Relaxed structures: Fd-3m Co3O4(100) on Fm-3m PbS(100)

1 cell of Co3O4(100) on 2 of PbS(100), with [01-1] along [001]; the film is strained by +4.8% and +4.8% in the plane and −5.2% along its normal. The learned potential PET-MAD placed the film on the substrate, for up to three pairs of terminations. DFT then relaxed up to 6 Å on each side of the interface, with the rest of the substrate held and the rest of the film rigid, and the same atoms of each slab alone.

The interface (33 Co, 44 O, 16 Pb and 16 S atoms), relaxed in r2SCAN+rVV10:
109
Lattice="4.2033 4.2033 0 -4.2033 4.2033 0 0 0 57.6" pbc="T T F"
S 0.006 0.008 6.942
Pb -2.097 2.104 6.896
S 0.006 4.211 6.942
Pb -2.097 6.307 6.896
S -2.096 2.099 9.673
Pb -4.201 4.201 9.717
Pb 0.003 4.201 9.717
S -2.096 6.302 9.673
S 0 0 12.826
Pb -2.102 2.102 12.826
Pb 2.102 2.102 12.826
S 0 4.203 12.826
Pb 0 0 15.798
S -2.102 2.102 15.798
S 2.102 2.102 15.798
Pb 0 4.203 15.798
S 0 0 18.77
Pb -2.102 2.102 18.77
Pb 2.102 2.102 18.77
S 0 4.203 18.77
Pb 0 0 21.742
S -2.102 2.102 21.742
S 2.102 2.102 21.742
Pb 0 4.203 21.742
Pb 2.11 6.295 24.597
S -0.049 4.223 24.744
S 4.145 4.235 24.738
Pb 2.061 2.122 24.82
S 1.981 6.391 27.474
S 2.001 2.245 27.616
Pb -0.068 4.193 27.657
Pb -0.127 8.21 27.984
Co -2.114 2.277 29.698
O -0.382 2.4 29.655
O 0.323 6.455 29.734
Co 0.825 2.953 30.871
O -2.202 2.34 31.607
Co -2.092 4.256 31.647
O -0.109 4.448 31.61
O -1.905 6.22 31.587
Co 0.054 6.41 31.56
O -3.95 4.099 31.696
Co -0.973 1.086 32.487
Co 2.156 2.184 33.486
O 0.199 2.338 33.509
O 1.996 4.136 33.522
Co 0.047 4.302 33.485
O -1.882 4.455 33.507
O -0.115 6.235 33.466
Co -3.123 3.232 34.447
O 2.039 2.304 35.333
O 0.154 4.189 35.333
Co 0.045 2.195 35.431
Co 2.147 4.297 35.431
O -0.063 0.202 35.529
O -1.948 2.087 35.529
Co -1.005 5.348 36.382
O -0.063 2.087 37.234
O 2.255 4.405 37.234
Co 0.045 0.094 37.332
Co -2.056 2.195 37.332
O -2.165 4.189 37.43
O 0.154 6.507 37.43
Co 1.096 3.246 38.282
O -2.165 2.304 39.135
O -4.05 4.189 39.135
Co -2.056 4.297 39.233
Co 0.045 6.399 39.233
O -0.063 4.405 39.33
O -1.948 6.29 39.33
Co -1.006 1.145 40.183
O -1.948 4.405 41.035
O -0.063 6.29 41.035
Co 2.147 2.195 41.133
Co 0.045 4.297 41.133
O 0.154 2.304 41.231
O 2.039 4.189 41.231
Co -3.107 3.246 42.084
O 2.039 2.304 42.936
O 0.154 4.189 42.936
Co 0.045 2.195 43.034
Co 2.147 4.297 43.034
O -0.063 0.202 43.132
O -1.948 2.087 43.132
Co -1.005 5.348 43.984
O -0.063 2.087 44.837
O 2.255 4.405 44.837
Co 0.045 0.094 44.935
Co -2.056 2.195 44.935
O -2.165 4.189 45.032
O 0.154 6.507 45.032
Co 1.096 3.246 45.885
O -2.165 2.304 46.737
O -4.05 4.189 46.737
Co -2.056 4.297 46.835
Co 0.045 6.399 46.835
O -0.063 4.405 46.933
O -1.948 6.29 46.933
Co -1.006 1.145 47.786
O -1.948 4.405 48.638
O -0.063 6.29 48.638
Co 2.147 2.195 48.736
Co 0.045 4.297 48.736
O 0.154 2.304 48.834
O 2.039 4.189 48.834
Co -3.107 3.246 49.686
O 0.154 4.189 50.539
Co 0.045 2.195 50.637
O -0.063 0.202 50.734

The strained slab of Fd-3m Co3O4(100) alone (33 Co and 44 O atoms), relaxed in r2SCAN+rVV10:
77
Lattice="4.2033 4.2033 0 -4.2033 4.2033 0 0 0 34.56" pbc="T T F"
O -0.44 2.335 6.732
Co -2.137 2.43 6.898
O 0.387 6.44 6.87
Co 0.722 2.94 7.942
O -2.243 2.355 8.738
Co -2.146 4.266 8.747
O -0.171 4.448 8.71
O -1.967 6.235 8.662
Co -0.003 6.412 8.653
O -3.999 4.09 8.865
Co -1.02 1.08 9.609
Co 2.096 2.197 10.579
O 0.14 2.348 10.608
O 1.935 4.145 10.622
Co -0.015 4.31 10.584
O -1.936 4.473 10.606
O -0.174 6.237 10.569
Co -3.186 3.241 11.534
O 1.983 2.314 12.43
O 0.098 4.199 12.43
Co -0.01 2.205 12.528
Co 2.091 4.307 12.528
O -0.119 0.212 12.626
O -2.004 2.097 12.626
Co -1.061 5.358 13.479
O -0.119 2.097 14.331
O 2.199 4.415 14.331
Co -0.01 0.104 14.429
Co -2.112 2.205 14.429
O -2.22 4.199 14.527
O 0.098 6.517 14.527
Co 1.04 3.256 15.379
O -2.22 2.313 16.232
O -4.106 4.199 16.232
Co -2.112 4.307 16.33
Co -0.01 6.409 16.33
O -0.119 4.415 16.428
O -2.004 6.3 16.428
Co -1.061 1.155 17.28
O -2.004 4.415 18.132
O -0.119 6.3 18.132
Co 2.091 2.205 18.23
Co -0.01 4.307 18.23
O 0.098 2.313 18.328
O 1.983 4.199 18.328
Co -3.163 3.256 19.181
O 1.983 2.314 20.033
O 0.098 4.199 20.033
Co -0.01 2.205 20.131
Co 2.091 4.307 20.131
O -0.119 0.212 20.229
O -2.004 2.097 20.229
Co -1.061 5.358 21.081
O -0.119 2.097 21.934
O 2.199 4.415 21.934
Co -0.01 0.104 22.032
Co -2.112 2.205 22.032
O -2.22 4.199 22.13
O 0.098 6.517 22.13
Co 1.04 3.256 22.982
O -2.22 2.313 23.834
O -4.106 4.199 23.834
Co -2.112 4.307 23.932
Co -0.01 6.409 23.932
O -0.119 4.415 24.03
O -2.004 6.3 24.03
Co -1.061 1.155 24.883
O -2.004 4.415 25.735
O -0.119 6.3 25.735
Co 2.091 2.205 25.833
Co -0.01 4.307 25.833
O 0.098 2.313 25.931
O 1.983 4.199 25.931
Co -3.163 3.256 26.783
O 0.098 4.199 27.636
Co -0.01 2.205 27.734
O -0.119 0.212 27.832
